Relaxed structures: R32 Ni3S2(10-11) on P63/mmc BaAgP(10-10)

5 cells of Ni3S2(10-11) on 2 of BaAgP(10-10), with [2-31-1] along [0001]; the film is strained by −0.5% and −1.2% in the plane and +1.0% along its normal. The learned potential PET-MAD placed the film on the substrate, for up to three pairs of terminations. DFT then relaxed up to 6 Å on each side of the interface, with the rest of the substrate held and the rest of the film rigid, and the same atoms of each slab alone.

The interface (24 Ag, 24 Ba, 45 Ni, 24 P and 30 S atoms), relaxed in r2SCAN+rVV10:
147
Lattice="0 8.8647 0 -8.9675 0 0 0 0 50.4" pbc="T T F"
Ag -6.724 6.646 7.669
Ag -2.241 6.646 7.669
P -8.966 6.645 8.634
P -4.482 6.645 8.634
Ba -6.721 0.033 9.949
Ba -2.237 0.033 9.949
Ba -6.726 4.402 9.95
Ba -2.243 4.402 9.95
P -4.483 2.22 11.174
P 0 2.22 11.174
Ag -4.485 6.648 11.208
Ag -0.002 6.648 11.208
Ag -6.721 2.215 12.525
Ag -2.237 2.215 12.525
P -6.727 6.653 12.477
P -2.243 6.653 12.477
Ba -4.484 0 13.803
Ba 0 0 13.803
Ba -4.484 4.432 13.803
Ba 0 4.432 13.803
P -6.726 2.216 15.098
P -2.242 2.216 15.098
Ag -6.726 6.649 15.098
Ag -2.242 6.649 15.098
Ag -4.484 2.216 16.392
Ag 0 2.216 16.392
P -4.484 6.649 16.392
P 0 6.649 16.392
Ba -6.726 0 17.686
Ba -2.242 0 17.686
Ba -6.726 4.432 17.686
Ba -2.242 4.432 17.686
P -4.484 2.216 18.981
P 0 2.216 18.981
Ag -4.484 6.649 18.981
Ag 0 6.649 18.981
Ag -6.726 2.216 20.275
Ag -2.242 2.216 20.275
P -6.726 6.649 20.275
P -2.242 6.649 20.275
Ba -4.484 0 21.569
Ba 0 0 21.569
Ba -4.484 4.432 21.569
Ba 0 4.432 21.569
P -6.726 2.216 22.864
P -2.242 2.216 22.864
Ag -6.726 6.649 22.864
Ag -2.242 6.649 22.864
Ag -4.484 2.216 24.158
Ag 0 2.216 24.158
P -4.484 6.649 24.158
P 0 6.649 24.158
Ba -6.726 0 25.453
Ba -2.242 0 25.453
Ba -6.726 4.432 25.453
Ba -2.242 4.432 25.453
P -4.504 2.133 26.733
P -0.035 2.338 26.731
Ag -8.946 6.611 26.721
Ag -4.452 6.643 26.701
Ag -6.731 2.26 27.932
P -6.685 6.535 27.937
Ag -2.248 2.234 27.986
P -2.213 6.709 27.956
Ba -4.581 0.101 29.306
Ba -0.103 4.286 29.541
Ba -4.377 5.507 29.805
Ba -8.802 7.696 29.815
P -7.682 1.531 30.124
P -3.164 2.779 30.303
Ag -1.227 1.38 30.607
Ag -5.71 2.821 30.773
Ni -7.592 1.268 32.375
S -7.386 6.293 32.408
S -1.973 8.05 32.428
Ni -2.393 2.965 32.455
S -5.436 0.885 32.637
S -0.159 2.9 32.649
S -3.805 4.62 32.724
Ni -5.969 4.669 32.701
Ni -0.567 6.43 32.705
Ni -4.117 8.088 32.656
Ni -0.99 0.979 33.417
Ni -6.437 8.003 33.495
Ni -4.599 2.74 33.585
Ni -8.173 4.579 33.669
Ni -2.784 6.306 33.668
S -8.2 0.145 34.542
Ni -6.406 1.411 34.611
S -2.787 1.899 34.564
Ni -1.034 3.218 34.632
S -6.407 3.638 34.639
S -4.622 7.207 34.637
Ni -2.748 8.574 34.647
Ni -4.595 5.001 34.742
S -1.02 5.443 34.664
Ni -8.175 6.818 34.704
Ni -7.779 0.969 36.606
S -5.546 0.954 36.645
Ni -2.393 2.732 36.615
Ni -5.989 4.502 36.647
Ni -0.596 6.292 36.65
Ni -4.18 8.075 36.623
S -0.161 2.723 36.656
S -3.733 4.491 36.689
S -7.322 6.28 36.66
S -1.947 8.056 36.653
Ni -1.038 0.928 37.661
Ni -4.625 2.701 37.661
Ni -8.212 4.474 37.661
Ni -2.832 6.247 37.661
Ni -6.419 8.02 37.661
S -8.229 0.069 38.655
Ni -6.437 1.406 38.695
S -2.849 1.842 38.655
Ni -1.056 3.179 38.695
S -6.436 3.615 38.655
Ni -4.643 4.951 38.695
S -1.055 5.388 38.655
Ni -8.23 6.724 38.695
S -4.642 7.161 38.655
Ni -2.85 8.497 38.695
Ni -7.863 0.928 40.646
Ni -2.483 2.701 40.646
Ni -6.07 4.474 40.646
Ni -0.689 6.247 40.646
Ni -4.276 8.02 40.646
S -5.592 0.951 40.698
S -0.211 2.724 40.698
S -3.798 4.497 40.698
S -7.385 6.27 40.698
S -2.005 8.043 40.698
Ni -1.08 0.946 41.742
Ni -4.667 2.719 41.742
Ni -8.254 4.492 41.742
Ni -2.873 6.265 41.742
Ni -6.46 8.038 41.742
Ni -6.568 1.511 42.621
Ni -1.188 3.284 42.621
Ni -4.775 5.057 42.621
Ni -8.362 6.83 42.621
Ni -2.981 8.603 42.621
S -8.226 0.114 42.746
S -2.846 1.887 42.746
S -6.433 3.66 42.746
S -1.052 5.433 42.746
S -4.639 7.206 42.746

The strained slab of R32 Ni3S2(10-11) alone (45 Ni and 30 S atoms), relaxed in r2SCAN+rVV10:
75
Lattice="0 8.8647 0 -8.9675 0 0 0 0 24" pbc="T T F"
S -5.603 0.974 6.893
S -0.222 2.747 6.893
S -3.809 4.52 6.893
S -7.396 6.293 6.893
S -2.016 8.066 6.893
Ni -7.766 1.107 7.034
Ni -2.385 2.88 7.035
Ni -5.973 4.653 7.035
Ni -0.592 6.426 7.035
Ni -4.179 8.199 7.035
Ni -1.054 0.943 7.919
Ni -4.641 2.716 7.919
Ni -8.229 4.489 7.919
Ni -2.848 6.262 7.919
Ni -6.435 8.035 7.919
S -8.218 0.085 8.957
Ni -6.396 1.419 9.018
S -2.838 1.858 8.957
Ni -1.015 3.192 9.018
S -6.425 3.631 8.958
Ni -4.602 4.965 9.018
S -1.044 5.404 8.958
Ni -8.19 6.738 9.018
S -4.631 7.177 8.957
Ni -2.809 8.511 9.018
S -5.571 0.945 11.012
Ni -7.811 0.957 10.972
Ni -2.431 2.73 10.972
S -0.19 2.718 11.012
Ni -6.017 4.503 10.972
S -3.777 4.491 11.012
S -7.364 6.264 11.012
Ni -0.637 6.275 10.972
Ni -4.224 8.049 10.972
S -1.984 8.037 11.012
Ni -1.08 0.92 12.007
Ni -4.667 2.693 12.007
Ni -8.254 4.466 12.007
Ni -2.874 6.239 12.007
Ni -6.461 8.011 12.007
S -8.271 0.06 13.002
Ni -6.479 1.397 13.041
S -2.891 1.833 13.002
Ni -1.098 3.17 13.041
S -6.478 3.606 13.002
Ni -4.685 4.943 13.041
S -1.097 5.379 13.002
Ni -8.272 6.716 13.041
S -4.684 7.152 13.002
Ni -2.892 8.489 13.041
Ni -7.905 0.92 14.992
S -5.634 0.943 15.045
Ni -2.525 2.693 14.992
S -0.254 2.716 15.045
Ni -6.112 4.466 14.992
S -3.841 4.488 15.045
Ni -0.731 6.239 14.992
S -7.428 6.261 15.045
Ni -4.318 8.012 14.992
S -2.047 8.034 15.045
Ni -1.122 0.938 16.089
Ni -4.709 2.711 16.089
Ni -8.296 4.484 16.089
Ni -2.916 6.256 16.089
Ni -6.503 8.029 16.089
Ni -6.61 1.503 16.968
Ni -1.23 3.276 16.968
Ni -4.817 5.049 16.968
Ni -8.404 6.822 16.968
Ni -3.023 8.595 16.968
S -8.268 0.106 17.092
S -2.888 1.879 17.092
S -6.475 3.652 17.092
S -1.094 5.425 17.092
S -4.681 7.198 17.092
